Relaxed structures: P63/mmc LiO(10-10) on Cmce LaOS(110)

2 cells of LiO(10-10) on 1 of LaOS(110), with [1-210] along [001]; the film is strained by −4.4% and −4.5% in the plane and +1.6% along its normal. The learned potential PET-MAD placed the film on the substrate, for up to three pairs of terminations. DFT then relaxed up to 6 Å on each side of the interface, with the rest of the substrate held and the rest of the film rigid, and the same atoms of each slab alone.

The interface (14 La, 48 Li, 62 O and 14 S atoms), relaxed in r2SCAN+rVV10:
138
Lattice="5.9226 0 0 0 7.23 0 0 0 50.4" pbc="T T F"
S 3.828 0.259 7.269
La 0.01 5.305 7.606
O 1.356 3.751 8.331
O 4.545 3.823 8.263
S 2.324 7.078 8.696
La 5.885 2.023 9.033
La 2.954 4.139 9.944
S 5.21 6.43 10.197
O 4.437 2.459 10.821
O 1.469 2.421 10.891
S 0.779 5.774 11.535
La 2.952 0.781 11.719
La 0 2.924 12.676
S 3.702 5.163 12.871
O 4.442 1.258 13.516
O 1.481 1.231 13.575
S 2.221 4.556 14.22
La 0 6.795 14.416
La 2.961 1.709 15.379
S 5.182 3.948 15.575
O 4.442 0.043 16.22
O 1.481 0.016 16.279
S 0.741 3.342 16.924
La 2.961 5.58 17.119
La 0 0.494 18.083
S 3.702 2.733 18.278
O 4.442 6.058 18.923
O 1.481 6.032 18.982
S 2.221 2.127 19.627
La 0 4.365 19.822
La 2.968 6.51 20.782
S 5.173 1.527 20.962
O 4.449 4.858 21.615
O 1.493 4.826 21.672
S 0.699 0.885 22.338
La 2.965 3.155 22.579
La 0.027 5.285 23.453
S 3.712 0.238 23.826
O 1.407 3.547 24.292
O 4.519 3.611 24.258
La 5.905 1.967 25.067
S 2.09 7.081 25.101
Li 4.269 4.316 25.978
Li 1.687 4.375 25.96
O 5.921 5.194 26.572
O 5.921 3.72 26.938
O 2.978 3.452 27.114
O 2.994 4.971 27.134
O 5.88 1.244 27.551
Li 1.536 6.356 27.58
Li 4.493 6.271 27.674
Li 1.567 2.417 27.91
Li 4.375 2.456 27.96
O 0.036 0.154 28.587
Li 0.042 4.329 28.717
O 2.976 1.354 28.825
Li 2.976 4.307 28.843
O 2.998 7.08 28.763
Li 1.521 0.536 29.681
Li 4.465 0.553 29.673
O 1.472 3.436 29.767
O 4.5 3.444 29.767
O 1.473 4.958 29.793
O 4.508 4.966 29.77
Li 2.983 2.374 30.577
Li 2.993 6.032 30.575
Li 0.029 2.497 30.748
Li 0.027 5.934 30.732
O 1.492 1.342 31.498
O 4.485 1.346 31.493
Li 1.532 4.205 31.543
Li 4.444 4.206 31.537
O 1.501 7.059 31.502
O 4.479 7.063 31.5
Li 0.028 0.591 32.47
Li 2.989 0.591 32.47
O 0.027 3.454 32.484
O 2.988 3.454 32.484
O 0.027 4.957 32.484
O 2.989 4.957 32.484
Li 1.508 2.399 33.375
Li 4.469 2.399 33.375
Li 1.508 6.012 33.37
Li 4.469 6.012 33.37
O 0.027 1.343 34.26
O 2.988 1.343 34.26
Li 0.027 4.205 34.274
Li 2.989 4.205 34.274
O 0.029 7.068 34.258
O 2.99 7.068 34.258
Li 1.509 0.591 35.196
Li 4.47 0.591 35.196
O 1.508 3.454 35.211
O 4.469 3.454 35.211
O 1.508 4.957 35.211
O 4.469 4.957 35.211
Li 0.027 2.399 36.102
Li 2.988 2.399 36.102
Li 0.027 6.012 36.096
Li 2.988 6.012 36.096
O 1.507 1.343 36.987
O 4.469 1.343 36.987
Li 1.508 4.205 37.001
Li 4.469 4.205 37.001
O 1.51 7.068 36.985
O 4.471 7.068 36.985
Li 0.028 0.591 37.923
Li 2.989 0.591 37.923
O 0.027 3.454 37.937
O 2.988 3.454 37.937
O 0.027 4.957 37.938
O 2.989 4.957 37.938
Li 1.506 2.418 38.826
Li 4.468 2.418 38.826
Li 1.508 5.994 38.822
Li 4.469 5.994 38.822
O 0.029 1.345 39.702
O 2.99 1.345 39.702
Li 0.028 4.205 39.746
Li 2.989 4.205 39.746
O 0.031 7.065 39.698
O 2.993 7.065 39.698
Li 1.512 0.59 40.629
Li 4.473 0.59 40.629
O 1.509 3.45 40.672
O 4.47 3.45 40.672
O 1.509 4.958 40.676
O 4.47 4.958 40.676
Li 0.028 2.45 41.46
Li 2.989 2.45 41.46
Li 0.027 5.96 41.453
Li 2.988 5.96 41.453
O 1.516 1.361 42.429
O 4.477 1.361 42.429
O 1.516 7.05 42.422
O 4.477 7.05 42.422
Li 0.035 0.587 43.212
Li 2.996 0.587 43.212

The strained slab of P63/mmc LiO(10-10) alone (48 Li and 48 O atoms), relaxed in r2SCAN+rVV10:
96
Lattice="5.9226 0 0 0 7.23 0 0 0 30.24" pbc="T T F"
Li 1.514 4.208 6.608
Li 4.476 4.208 6.608
O 0.033 3.437 7.394
O 2.995 3.437 7.394
O 0.034 4.98 7.393
O 2.995 4.98 7.394
Li 1.513 2.342 8.398
Li 4.474 2.341 8.398
Li 1.514 6.076 8.397
Li 4.475 6.076 8.397
O 0.033 1.344 9.164
O 2.994 1.344 9.164
Li 0.033 4.209 9.2
Li 2.994 4.209 9.2
O 0.033 7.073 9.164
O 2.994 7.073 9.165
Li 1.513 0.594 10.112
Li 4.475 0.594 10.112
O 1.513 3.451 10.136
O 4.475 3.451 10.136
O 1.513 4.967 10.136
O 4.475 4.967 10.136
Li 0.032 2.389 11.031
Li 2.993 2.389 11.03
Li 0.032 6.03 11.028
Li 2.994 6.03 11.028
O 1.513 1.351 11.914
O 4.474 1.351 11.914
Li 1.512 4.209 11.931
Li 4.473 4.209 11.931
O 1.513 7.067 11.913
O 4.474 7.067 11.913
Li 0.032 0.594 12.852
Li 2.994 0.594 12.852
O 0.031 3.457 12.867
O 2.992 3.457 12.867
O 0.032 4.961 12.867
O 2.993 4.961 12.867
Li 1.512 2.402 13.758
Li 4.473 2.402 13.758
Li 1.512 6.016 13.752
Li 4.473 6.016 13.752
O 0.031 1.347 14.643
O 2.992 1.347 14.643
O 0.033 7.072 14.641
O 2.994 7.072 14.641
Li 0.031 4.209 14.657
Li 2.993 4.209 14.657
Li 1.513 0.594 15.579
Li 4.474 0.594 15.579
O 1.512 3.457 15.593
O 4.473 3.457 15.593
O 1.512 4.961 15.594
O 4.473 4.961 15.594
Li 0.031 2.402 16.484
Li 2.993 2.402 16.484
Li 0.031 6.016 16.479
Li 2.993 6.016 16.479
O 1.511 1.347 17.369
O 4.473 1.347 17.369
Li 1.512 4.209 17.384
Li 4.473 4.209 17.384
O 1.514 7.072 17.367
O 4.475 7.072 17.367
Li 0.032 0.594 18.306
Li 2.994 0.594 18.306
O 0.031 3.457 18.32
O 2.992 3.457 18.32
O 0.032 4.961 18.32
O 2.993 4.961 18.32
Li 1.51 2.422 19.209
Li 4.472 2.422 19.209
Li 1.512 5.997 19.205
Li 4.473 5.997 19.205
O 0.033 1.349 20.084
O 2.995 1.349 20.084
Li 0.032 4.209 20.128
Li 2.993 4.209 20.128
O 0.035 7.068 20.081
O 2.997 7.068 20.081
Li 1.516 0.594 21.011
Li 4.477 0.594 21.011
O 1.513 3.454 21.054
O 4.474 3.454 21.054
O 1.513 4.961 21.058
O 4.474 4.961 21.058
Li 0.032 2.454 21.843
Li 2.993 2.454 21.843
Li 0.031 5.964 21.835
Li 2.992 5.964 21.835
O 1.52 1.364 22.812
O 4.481 1.364 22.812
O 1.52 7.053 22.804
O 4.481 7.053 22.804
Li 0.039 0.591 23.595
Li 3 0.591 23.595
